Relaxed structures from a DFT study of these cases:
- HfCl4 adsorbed on a full inhibitor layer of (dimethylamino)dimethyl(octyl)silane (bound by SiMe2(nOct)(NMe2) → SiC12H28N* + ½ H2; 1.3 per nm²) on bare Cu(111)
- the reaction HfCl4 → HfCl3* + Cl* at a full inhibitor layer of (dimethylamino)dimethyl(octyl)silane (bound by SiMe2(nOct)(NMe2) → SiC12H28N* + ½ H2; 1.3 per nm²) on bare Cu(111)
- the reaction [C12H28NSi]* + HfCl4 → Cl* + [C12H28NSi]HfCl3* at a full inhibitor layer of (dimethylamino)dimethyl(octyl)silane (bound by SiMe2(nOct)(NMe2) → SiC12H28N* + ½ H2; 1.3 per nm²) on bare Cu(111)
- HfCl4 adsorbed on a full inhibitor layer of (dimethylamino)dimethyl(octyl)silane (bound by SiMe2(nOct)(NMe2) → SiC12H28N* + ½ H2; 1.3 per nm²), less one molecule per cell, on bare Cu(111)
- the reaction HfCl4 → HfCl3* + Cl* at a full inhibitor layer of (dimethylamino)dimethyl(octyl)silane (bound by SiMe2(nOct)(NMe2) → SiC12H28N* + ½ H2; 1.3 per nm²), less one molecule per cell, on bare Cu(111)

They can include metastable forms and reference structures, such as a clean host or a free molecule. Learned potentials proposed many of the starting structures, and made any amorphous part.

A slab (C24Cl4Cu108H56HfN2Si2), relaxed in r2SCAN+rVV10 with the first 54 atoms held:
197
Lattice="13.0813 0 0 -6.5407 11.3288 0 0 0 27.5" pbc="T T F"
Cu 2.907 0 6
Cu 7.267 0 6
Cu 11.628 0 6
Cu 0.727 1.259 6
Cu 5.087 1.259 6
Cu 9.448 1.259 6
Cu -1.454 2.518 6
Cu 2.907 2.518 6
Cu 7.267 2.518 6
Cu 0.727 3.776 6
Cu 5.087 3.776 6
Cu 9.448 3.776 6
Cu -1.454 5.035 6
Cu 2.907 5.035 6
Cu 7.267 5.035 6
Cu -3.634 6.294 6
Cu 0.727 6.294 6
Cu 5.087 6.294 6
Cu -1.454 7.553 6
Cu 2.907 7.553 6
Cu 7.267 7.553 6
Cu -3.634 8.811 6
Cu 0.727 8.811 6
Cu 5.087 8.811 6
Cu -5.814 10.07 6
Cu -1.453 10.07 6
Cu 2.907 10.07 6
Cu 1.454 0 8.055
Cu 5.814 0 8.055
Cu 10.174 0 8.055
Cu -0.727 1.259 8.055
Cu 3.634 1.259 8.055
Cu 7.994 1.259 8.055
Cu 1.454 2.518 8.055
Cu 5.814 2.518 8.055
Cu 10.174 2.518 8.055
Cu -0.727 3.776 8.055
Cu 3.634 3.776 8.055
Cu 7.994 3.776 8.055
Cu -2.907 5.035 8.055
Cu 1.454 5.035 8.055
Cu 5.814 5.035 8.055
Cu -0.727 6.294 8.055
Cu 3.634 6.294 8.055
Cu 7.994 6.294 8.055
Cu -2.907 7.553 8.055
Cu 1.454 7.553 8.055
Cu 5.814 7.553 8.055
Cu -5.087 8.811 8.055
Cu -0.727 8.811 8.055
Cu 3.634 8.811 8.055
Cu -2.907 10.07 8.055
Cu 1.454 10.07 8.055
Cu 5.814 10.07 8.055
Cu 10.899 1.246 10.087
Cu 2.183 1.252 10.085
Cu 6.532 1.253 10.086
Cu -0.008 2.492 10.053
Cu 4.356 2.525 10.121
Cu 8.72 2.518 10.112
Cu 2.187 3.757 10.057
Cu 6.535 3.768 10.091
Cu 10.892 3.763 10.108
Cu -0.027 5.021 10.087
Cu 8.688 5.015 10.145
Cu -2.194 6.262 10.097
Cu 2.177 6.268 10.069
Cu 4.375 7.519 10.119
Cu 8.723 7.517 10.102
Cu 0.019 7.556 10.111
Cu -2.181 8.811 10.117
Cu 2.17 8.805 10.073
Cu 6.539 8.801 10.077
Cu -0.025 10.041 10.139
Cu -4.372 10.062 10.08
Cu 4.327 10.057 10.108
Cu -2.179 11.286 10.131
Cu 2.167 11.301 10.086
Cu 6.535 11.316 10.09
Cu 4.378 5.036 10.153
Cu 6.526 6.267 10.161
Cu 2.883 7.516 12.043
Cu 7.249 0.024 12.088
Cu 0.732 1.24 12.14
Cu 5.061 1.23 12.097
Cu 9.46 1.224 12.104
Cu -1.407 2.461 12.13
Cu 7.264 2.488 12.121
Cu 0.737 3.736 12.054
Cu 2.876 4.984 12.107
Cu 0.733 6.25 12.102
Cu -1.437 7.529 12.051
Cu 7.26 7.569 12.114
Cu -3.668 8.81 12.092
Cu 5.097 8.83 12.083
Cu 7.261 10.068 12.131
Cu -3.667 11.316 12.121
Cu 5.079 11.306 12.13
Cu 2.877 2.497 12.186
Cu 5.088 3.742 12.181
Cu 9.453 3.694 12.157
Cu -1.392 4.995 12.179
Cu 7.195 5.003 12.246
Cu 9.413 6.311 12.156
Cu 0.764 8.801 12.215
Cu 2.882 10.046 12.178
Cu 5.045 6.338 12.348
Cu -1.461 10.04 12.334
C 6.49 4.158 13.995
Cl 10.162 4.97 14.007
C 1.614 9.266 14.013
H 5.568 3.556 14.163
H 2.482 9.934 14.196
H 4.108 8.469 14.307
H 7.502 0.936 14.43
H 7.29 3.501 14.366
H 2.76 6.393 14.387
H -2.813 8.197 14.387
H 1.919 8.293 14.411
Hf 0.866 2.888 14.479
H -1.13 7.621 14.461
N -1.361 9.741 14.482
N 4.869 6.523 14.559
H 4.483 0.388 14.733
H 3.567 4.863 14.718
H 7.786 7.417 14.706
H -3.322 10.487 14.719
C -1.828 8.382 14.832
H 5.809 8.418 14.767
C 3.58 5.929 14.946
C 4.84 7.946 14.93
Si 0.315 9.989 15.129
C -2.307 10.712 15.063
Si 6.245 5.554 15.213
Cl -0.626 1.308 15.343
C 7.212 0.484 15.393
H 9.373 2.345 15.526
Cl 2.908 2.388 15.521
Cl 0.368 4.931 15.518
C 7.638 6.748 15.567
H 6.334 1.043 15.73
H 8.577 6.193 15.654
H -1.921 8.259 15.916
H 3.377 6.056 16.018
H 4.538 8.086 15.977
H -5.057 9.414 15.961
H -2.307 10.681 16.161
H 2.65 11.322 16.152
C 8.356 0.663 16.401
C 8.911 2.079 16.487
H 8.089 2.788 16.643
H -2.1 3.771 16.565
H 4.976 4.033 16.747
H 0.286 8.024 16.673
C 7.392 7.564 16.849
C 0.395 9.105 16.783
C 5.724 4.819 16.861
C -4.907 8.868 16.903
H 6.332 7.804 16.971
H -3.835 8.646 16.959
H -2.29 6.326 17.105
H 2.109 0.214 17.242
H 1.37 9.289 17.24
H 6.598 4.379 17.349
H 8.012 0.354 17.394
H 10.65 1.364 17.496
H 5.322 5.572 17.544
H -0.367 9.451 17.488
C 9.948 2.198 17.6
C 10.734 3.506 17.597
H 7.643 6.946 17.718
H 9.039 4.838 17.83
H 6.737 10.089 17.914
H -1.387 3.354 18.103
C -2.235 5.972 18.141
C -5.307 9.769 18.065
H 0.218 1.481 18.213
C -4.397 10.984 18.184
C 10.036 4.684 18.264
H -1.178 5.742 18.318
H -3.364 10.627 18.289
H 9.456 2.059 18.571
H -2.125 7.994 18.946
H -3.74 7.288 18.996
H -5.29 9.2 19.003
C -2.678 7.064 19.104
C 1.85 0.619 19.333
C 0.492 1.331 19.264
H 2.643 1.373 19.334
H 9.874 4.452 19.325
H 5.691 10.962 19.578
H 0.595 2.333 19.691
C 12.442 0.618 19.998
H 11.518 1.198 19.954
H -2.514 6.755 20.139
H 1.935 0.089 20.289
H 12.695 0.477 21.051

A slab (C24Cl4Cu108H56HfN2Si2), relaxed in r2SCAN+rVV10 with the first 54 atoms held:
197
Lattice="13.0813 0 0 -6.5407 11.3288 0 0 0 27.5" pbc="T T F"
Cu 2.907 0 6
Cu 7.267 0 6
Cu 11.628 0 6
Cu 0.727 1.259 6
Cu 5.087 1.259 6
Cu 9.448 1.259 6
Cu -1.454 2.518 6
Cu 2.907 2.518 6
Cu 7.267 2.518 6
Cu 0.727 3.776 6
Cu 5.087 3.776 6
Cu 9.448 3.776 6
Cu -1.454 5.035 6
Cu 2.907 5.035 6
Cu 7.267 5.035 6
Cu -3.634 6.294 6
Cu 0.727 6.294 6
Cu 5.087 6.294 6
Cu -1.454 7.553 6
Cu 2.907 7.553 6
Cu 7.267 7.553 6
Cu -3.634 8.811 6
Cu 0.727 8.811 6
Cu 5.087 8.811 6
Cu -5.814 10.07 6
Cu -1.453 10.07 6
Cu 2.907 10.07 6
Cu 1.454 0 8.055
Cu 5.814 0 8.055
Cu 10.174 0 8.055
Cu -0.727 1.259 8.055
Cu 3.634 1.259 8.055
Cu 7.994 1.259 8.055
Cu 1.454 2.518 8.055
Cu 5.814 2.518 8.055
Cu 10.174 2.518 8.055
Cu -0.727 3.776 8.055
Cu 3.634 3.776 8.055
Cu 7.994 3.776 8.055
Cu -2.907 5.035 8.055
Cu 1.454 5.035 8.055
Cu 5.814 5.035 8.055
Cu -0.727 6.294 8.055
Cu 3.634 6.294 8.055
Cu 7.994 6.294 8.055
Cu -2.907 7.553 8.055
Cu 1.454 7.553 8.055
Cu 5.814 7.553 8.055
Cu -5.087 8.811 8.055
Cu -0.727 8.811 8.055
Cu 3.634 8.811 8.055
Cu -2.907 10.07 8.055
Cu 1.454 10.07 8.055
Cu 5.814 10.07 8.055
Cu -0.011 2.506 10.05
Cu 2.185 1.249 10.062
Cu 10.899 1.242 10.092
Cu 6.533 1.252 10.08
Cu 4.351 2.527 10.107
Cu 8.722 2.512 10.112
Cu 2.174 3.752 10.076
Cu 6.536 3.765 10.087
Cu 10.891 3.76 10.096
Cu -0.014 5.023 10.121
Cu 4.372 5.036 10.139
Cu 8.689 5.015 10.139
Cu -2.19 6.275 10.11
Cu 2.165 6.272 10.082
Cu -0.008 7.532 10.073
Cu 4.376 7.515 10.109
Cu 8.717 7.52 10.102
Cu -2.178 8.803 10.133
Cu 2.146 8.801 10.095
Cu 6.536 8.797 10.08
Cu -0.021 10.032 10.143
Cu -4.373 10.058 10.077
Cu 4.354 10.058 10.083
Cu -2.18 11.283 10.118
Cu 2.175 11.312 10.069
Cu 6.53 11.311 10.071
Cu 6.524 6.262 10.164
Cu 2.903 7.544 12.049
Cu 0.729 1.229 12.063
Cu 5.067 1.245 12.064
Cu 9.459 1.215 12.125
Cu -1.404 2.445 12.139
Cu 7.268 2.478 12.123
Cu 0.734 3.723 12.14
Cu 9.454 3.686 12.146
Cu -1.415 4.966 12.139
Cu 2.872 4.99 12.089
Cu 0.736 6.272 12.145
Cu -1.445 7.543 12.107
Cu 7.247 7.572 12.118
Cu -3.66 8.817 12.099
Cu 5.085 8.832 12.091
Cu 2.9 10.052 12.101
Cu 7.256 10.065 12.124
Cu -3.678 11.327 12.109
Cu 0.75 11.32 12.077
Cu 5.086 11.309 12.148
Cu 2.87 2.49 12.181
Cu 5.076 3.742 12.157
Cu 7.19 4.992 12.24
Cu 9.39 6.328 12.152
Cu 0.72 8.746 12.212
Cu -1.453 10.097 12.315
Cu 5.037 6.326 12.352
C -0.072 7.619 13.851
C 6.464 4.067 13.961
Cl 10.142 5.034 13.967
H -1.108 7.247 14.038
H 5.546 3.452 14.107
H 7.267 3.412 14.339
H 0.538 6.796 14.26
H 4.84 0.926 14.384
H 2.71 6.412 14.43
H 4.087 8.387 14.364
H 1.806 10.524 14.396
Hf 0.769 2.21 14.481
N -1.279 10.195 14.512
H 6.554 0.546 14.62
H 3.43 4.811 14.649
N 4.816 6.423 14.575
H -3.375 10.494 14.57
H 7.753 7.286 14.828
H 5.791 8.299 14.811
H -2.871 8.811 14.776
C 5.54 0.259 14.9
C 3.505 5.86 14.946
C 4.816 7.84 14.975
C -2.618 9.845 15.024
Si -0.024 9.023 15.077
Si 6.177 5.421 15.217
H 2.392 9.165 15.296
C 1.601 9.921 15.294
Cl 12.77 0.364 15.446
H 8.572 1.287 15.432
Cl 2.861 2.162 15.541
Cl -0.064 4.106 15.566
H 8.502 5.994 15.712
C 7.579 6.577 15.65
H 5.398 0.415 15.979
H 10.038 0.549 16.024
H 3.326 5.928 16.028
H 4.53 7.965 16.029
H -2.667 9.973 16.11
H -4.986 9.163 16.173
C 9.004 0.778 16.305
H 9.396 3.476 16.312
C 1.7 10.81 16.552
H 4.836 3.87 16.656
H -1.428 7.714 16.672
C -0.533 8.336 16.746
C 5.639 4.593 16.811
H 0.706 11.068 16.933
C 7.344 7.326 16.974
H 10.805 2.782 17.077
H 6.293 7.608 17.088
H 0.271 7.697 17.125
C -4.896 8.588 17.103
C 9.747 3.018 17.246
H 6.498 4.048 17.218
H -2.906 5.75 17.215
H -3.839 8.31 17.195
H 2.179 10.249 17.361
H -4.336 11.207 17.401
C 8.98 1.726 17.496
H -0.717 9.112 17.493
H 5.316 5.305 17.575
H 7.936 1.96 17.747
H 7.554 6.651 17.811
H 0.704 1.744 18.001
H -1.567 4.995 18.044
H 6.738 9.797 18.113
C -2.617 5.282 18.165
C -5.302 9.489 18.262
H 9.395 1.221 18.378
C 9.625 4.027 18.38
C -4.41 10.722 18.382
H 8.572 4.312 18.507
H -3.396 10.392 18.64
H 12.694 0.572 18.697
C 0.447 1.239 18.938
H -2.147 7.178 19.126
H 7.805 8.926 19.204
H 9.92 3.554 19.326
C -2.751 6.285 19.303
C 1.652 0.426 19.402
H -3.788 6.605 19.43
H 2.47 1.122 19.621
H -0.852 2.852 19.597
C -0.004 2.269 19.963
H 0.804 2.969 20.195
H -2.425 5.846 20.25
H -5.123 11.255 20.351
H -0.304 1.793 20.899

A slab (C24Cu108H56N2Si2), relaxed in r2SCAN+rVV10 with the first 54 atoms held:
192
Lattice="13.0813 0 0 -6.5407 11.3288 0 0 0 27.5" pbc="T T F"
Cu 2.907 0 6
Cu 7.267 0 6
Cu 11.628 0 6
Cu 0.727 1.259 6
Cu 5.087 1.259 6
Cu 9.448 1.259 6
Cu -1.454 2.518 6
Cu 2.907 2.518 6
Cu 7.267 2.518 6
Cu 0.727 3.776 6
Cu 5.087 3.776 6
Cu 9.448 3.776 6
Cu -1.454 5.035 6
Cu 2.907 5.035 6
Cu 7.267 5.035 6
Cu -3.634 6.294 6
Cu 0.727 6.294 6
Cu 5.087 6.294 6
Cu -1.454 7.553 6
Cu 2.907 7.553 6
Cu 7.267 7.553 6
Cu -3.634 8.811 6
Cu 0.727 8.811 6
Cu 5.087 8.811 6
Cu -5.814 10.07 6
Cu -1.453 10.07 6
Cu 2.907 10.07 6
Cu 1.454 0 8.055
Cu 5.814 0 8.055
Cu 10.174 0 8.055
Cu -0.727 1.259 8.055
Cu 3.634 1.259 8.055
Cu 7.994 1.259 8.055
Cu 1.454 2.518 8.055
Cu 5.814 2.518 8.055
Cu 10.174 2.518 8.055
Cu -0.727 3.776 8.055
Cu 3.634 3.776 8.055
Cu 7.994 3.776 8.055
Cu -2.907 5.035 8.055
Cu 1.454 5.035 8.055
Cu 5.814 5.035 8.055
Cu -0.727 6.294 8.055
Cu 3.634 6.294 8.055
Cu 7.994 6.294 8.055
Cu -2.907 7.553 8.055
Cu 1.454 7.553 8.055
Cu 5.814 7.553 8.055
Cu -5.087 8.811 8.055
Cu -0.727 8.811 8.055
Cu 3.634 8.811 8.055
Cu -2.907 10.07 8.055
Cu 1.454 10.07 8.055
Cu 5.814 10.07 8.055
Cu 2.169 1.244 10.079
Cu 10.904 1.243 10.092
Cu 6.536 1.262 10.088
Cu -0.007 2.502 10.095
Cu 4.353 2.523 10.087
Cu 8.716 2.509 10.098
Cu 2.166 3.76 10.075
Cu 6.538 3.769 10.088
Cu 10.893 3.763 10.083
Cu -0.007 5.033 10.108
Cu 4.369 5.036 10.131
Cu 8.688 5.021 10.124
Cu -2.181 6.292 10.108
Cu 2.165 6.287 10.084
Cu -0.011 7.54 10.088
Cu 4.375 7.521 10.117
Cu 8.713 7.532 10.088
Cu 2.144 8.808 10.102
Cu 6.54 8.794 10.091
Cu -0.021 10.042 10.147
Cu -4.37 10.051 10.086
Cu 4.362 10.054 10.082
Cu -2.18 11.289 10.113
Cu 2.182 11.317 10.075
Cu 6.538 11.315 10.097
Cu 6.523 6.261 10.173
Cu -2.17 8.808 10.153
Cu 7.291 0.007 12.072
Cu 0.712 1.244 12.143
Cu 9.467 1.245 12.123
Cu 5.064 1.252 12.062
Cu 2.882 2.496 12.11
Cu 7.292 2.5 12.138
Cu 11.627 2.491 12.142
Cu 0.708 3.749 12.134
Cu 5.085 3.742 12.128
Cu 9.48 3.757 12.124
Cu -1.47 4.989 12.122
Cu 2.869 4.999 12.078
Cu 0.723 6.264 12.145
Cu 9.433 6.273 12.13
Cu 2.905 7.547 12.068
Cu 7.264 7.542 12.135
Cu -3.662 8.79 12.113
Cu 5.094 8.817 12.115
Cu 2.914 10.051 12.098
Cu 7.255 10.053 12.139
Cu -3.683 11.323 12.098
Cu 5.082 11.312 12.138
Cu -1.46 7.514 12.167
Cu 0.704 8.755 12.211
Cu 7.251 4.984 12.264
Cu 5.041 6.298 12.335
Cu -1.473 10.118 12.323
C 6.541 3.931 13.927
C 0.004 7.812 13.937
H 5.615 3.321 14.046
H -1 7.373 14.136
H 1.449 11.069 14.205
H 7.329 3.269 14.326
H 0.691 7.051 14.337
H 2.693 5.886 14.438
N -1.402 10.285 14.541
H 4.328 0.899 14.587
H 3.598 4.386 14.636
N 4.778 6.158 14.63
H 3.784 8.004 14.558
H -3.513 10.252 14.604
H 6.098 0.848 14.651
H 7.628 7.243 14.746
H -2.761 8.665 14.789
H 2.417 9.782 14.835
H 5.509 8.132 14.895
C 5.188 0.356 14.998
C 3.542 5.428 14.961
C -2.664 9.722 15.05
C 4.616 7.54 15.102
Si 0.009 9.29 15.066
C 1.53 10.386 15.07
H 8.91 1.618 15.196
Si 6.233 5.262 15.187
H 8.564 5.983 15.498
C 7.593 6.491 15.549
H 10.256 0.707 15.836
H 3.338 5.453 16.04
H 5.136 0.421 16.095
C 9.252 1.071 16.087
H 9.763 3.751 16.058
H -5.025 9.051 16.128
H -2.721 9.829 16.138
H 4.387 7.581 16.177
C 1.767 11.225 16.33
H 7.358 0.299 16.702
H 5.09 3.599 16.665
C 5.817 4.402 16.809
C -0.298 8.723 16.829
H 11.154 3.066 16.87
C 7.397 7.177 16.912
H -1.126 8.014 16.881
C 10.092 3.306 17.007
H -2.619 6.085 17.029
C 8.185 8.469 17.049
H 6.339 7.408 17.073
H -3.828 8.237 17.122
H 2.153 10.591 17.136
H 6.727 3.95 17.213
H 0.594 8.214 17.207
C 9.304 2.029 17.269
H -4.409 11.076 17.349
H 8.275 2.299 17.541
H -0.513 9.552 17.51
H 5.425 5.081 17.571
H 7.669 6.485 17.717
H 0.493 1.493 17.833
H -1.272 5.322 17.849
C -2.329 5.589 17.964
H 9.719 1.517 18.147
C 9.928 4.32 18.131
H 6.701 9.594 18.098
H 8.867 4.59 18.217
C -5.323 9.337 18.225
C -4.488 10.609 18.34
H 12.535 0.317 18.606
H -3.467 10.333 18.629
C 0.256 1.036 18.8
H -1.917 7.46 19.01
H 10.187 3.85 19.088
C -2.496 6.544 19.14
H 7.827 8.77 19.161
C 1.496 0.311 19.318
H -3.545 6.826 19.267
H -1.116 2.623 19.366
H 2.266 1.059 19.536
C -0.243 2.103 19.763
H 0.531 2.851 19.954
H -2.169 6.072 20.07
H -5.276 11.155 20.275
H -0.523 1.666 20.725

A slab (C24Cl4Cu108H56HfN2Si2), relaxed in r2SCAN+rVV10 with the first 54 atoms held:
197
Lattice="13.0813 0 0 -6.5407 11.3288 0 0 0 27.5" pbc="T T F"
Cu 2.907 0 6
Cu 7.267 0 6
Cu 11.628 0 6
Cu 0.727 1.259 6
Cu 5.087 1.259 6
Cu 9.448 1.259 6
Cu -1.454 2.518 6
Cu 2.907 2.518 6
Cu 7.267 2.518 6
Cu 0.727 3.776 6
Cu 5.087 3.776 6
Cu 9.448 3.776 6
Cu -1.454 5.035 6
Cu 2.907 5.035 6
Cu 7.267 5.035 6
Cu -3.634 6.294 6
Cu 0.727 6.294 6
Cu 5.087 6.294 6
Cu -1.454 7.553 6
Cu 2.907 7.553 6
Cu 7.267 7.553 6
Cu -3.634 8.811 6
Cu 0.727 8.811 6
Cu 5.087 8.811 6
Cu -5.814 10.07 6
Cu -1.453 10.07 6
Cu 2.907 10.07 6
Cu 1.454 0 8.055
Cu 5.814 0 8.055
Cu 10.174 0 8.055
Cu -0.727 1.259 8.055
Cu 3.634 1.259 8.055
Cu 7.994 1.259 8.055
Cu 1.454 2.518 8.055
Cu 5.814 2.518 8.055
Cu 10.174 2.518 8.055
Cu -0.727 3.776 8.055
Cu 3.634 3.776 8.055
Cu 7.994 3.776 8.055
Cu -2.907 5.035 8.055
Cu 1.454 5.035 8.055
Cu 5.814 5.035 8.055
Cu -0.727 6.294 8.055
Cu 3.634 6.294 8.055
Cu 7.994 6.294 8.055
Cu -2.907 7.553 8.055
Cu 1.454 7.553 8.055
Cu 5.814 7.553 8.055
Cu -5.087 8.811 8.055
Cu -0.727 8.811 8.055
Cu 3.634 8.811 8.055
Cu -2.907 10.07 8.055
Cu 1.454 10.07 8.055
Cu 5.814 10.07 8.055
Cu 2.161 1.245 10.099
Cu 6.551 1.213 10.123
Cu 10.905 1.249 10.108
Cu -0.007 2.498 10.118
Cu 4.362 2.514 10.083
Cu 8.714 2.507 10.078
Cu 2.158 3.759 10.097
Cu 6.529 3.769 10.088
Cu 10.901 3.754 10.111
Cu -0.01 5.007 10.097
Cu 4.363 5.031 10.1
Cu 8.711 5.028 10.089
Cu -2.19 6.288 10.077
Cu 2.172 6.284 10.068
Cu 6.517 6.284 10.12
Cu 4.376 7.512 10.126
Cu 8.713 7.541 10.089
Cu -0.003 7.563 10.1
Cu -2.182 8.826 10.139
Cu 2.172 8.806 10.082
Cu 6.533 8.8 10.087
Cu -4.372 10.054 10.088
Cu -0.03 10.062 10.143
Cu 4.334 10.05 10.104
Cu -2.18 11.304 10.123
Cu 2.166 11.312 10.092
Cu 6.539 11.323 10.111
Cu 5.083 1.262 12.107
Cu 9.441 1.27 12.096
Cu 2.925 2.495 12.093
Cu 7.265 2.495 12.096
Cu 5.078 3.753 12.134
Cu 9.425 3.776 12.126
Cu 2.872 5.018 12.079
Cu 7.287 5.015 12.107
Cu -1.487 5.056 12.11
Cu 0.709 6.288 12.096
Cu 9.433 6.292 12.13
Cu -1.469 7.534 12.11
Cu 2.911 7.512 12.073
Cu 7.258 7.551 12.125
Cu -3.671 8.791 12.127
Cu 0.725 8.777 12.143
Cu 5.085 8.786 12.124
Cu 7.254 10.04 12.146
Cu -3.67 11.313 12.11
Cu 5.07 11.285 12.116
Cu 0.726 1.215 12.189
Cu 11.581 2.506 12.178
Cu 0.722 3.786 12.169
Cu 2.914 10.059 12.155
Cu 0.745 11.283 12.229
Cu 5.065 6.237 12.327
Cu -1.509 10.086 12.339
C 1.371 10.065 13.884
Cl -0.058 2.566 14.104
H 1.241 8.971 14.065
C 5.376 5.378 14.166
H 5.345 4.28 14.272
H 1.716 5.919 14.283
H 2.39 10.262 14.259
H 6.418 5.65 14.399
H 6.273 1.791 14.532
H 2.967 3.567 14.501
H 8.767 1.591 14.556
H 10.021 3.807 14.62
H 3.61 8.137 14.556
N -1.449 10.187 14.636
H -0.921 8.131 14.686
H -2.655 8.454 14.683
H 4.112 0.727 14.79
H -3.501 10.653 14.79
H 7.591 3.782 14.898
H 4.55 10.623 14.983
H 8.771 5.937 15.139
H 5.989 8.644 15.138
C -1.694 8.802 15.075
Si 0.185 10.754 15.133
C -2.54 11.032 15.154
C 6.78 1.282 15.366
C 1.603 5.753 15.364
C 8.211 1.827 15.479
H 0.77 5.07 15.527
H -2.614 5.974 15.549
Si 4.415 6.077 15.548
C 2.952 3.707 15.593
C 9.587 4.005 15.612
C 3.995 7.884 15.556
C 8.22 3.337 15.681
H 0.119 0.007 15.825
C 9.513 5.514 15.834
H 1.397 6.712 15.845
N 2.853 5.161 15.922
C 5.198 8.776 15.89
H 2.085 3.173 15.989
H 3.878 3.289 16.001
C 4.811 10.247 15.982
H -1.713 8.725 16.171
H 8.753 1.334 16.297
H 6.218 1.532 16.278
H 10.279 3.56 16.335
H 3.188 8.099 16.266
H -2.565 11.034 16.255
H 11.257 1.582 16.378
H 7.729 3.559 16.637
H 3.899 10.316 16.588
C 5.899 11.131 16.587
H 8.005 7.631 16.689
H 0.697 8.937 16.805
C 0.572 10.022 16.825
H 6.304 6.243 16.946
H 5.624 8.476 16.856
C 11.886 1.114 17.142
C 5.396 5.663 17.15
H 5.725 4.623 17.199
H -3.443 8.008 17.155
H 1.506 10.451 17.199
H -0.375 1.817 17.325
C 9.163 5.91 17.267
C 8.784 7.379 17.421
H 6.402 10.586 17.397
H 8.33 5.297 17.631
H -0.206 10.252 17.561
H -3.074 5.676 17.928
Hf 2.936 5.168 18.087
H 9.778 2.614 18.195
H 5.156 6.012 18.17
H 10.306 0.184 18.294
Cl 0.721 4.545 18.35
C 11.095 0.932 18.436
C 8.313 7.729 18.826
H -5.034 8.785 18.913
C 10.454 2.213 18.956
H 11.229 2.975 19.104
H 7.436 7.139 19.108
Cl 2.918 7.258 19.095
H 11.76 0.521 19.207
Cl 3.995 3.443 19.236
H -3.989 7.519 19.562
H 8.886 1.264 20.113
C 9.683 2 20.252
H 9.223 2.926 20.604
H 10.337 1.629 21.045
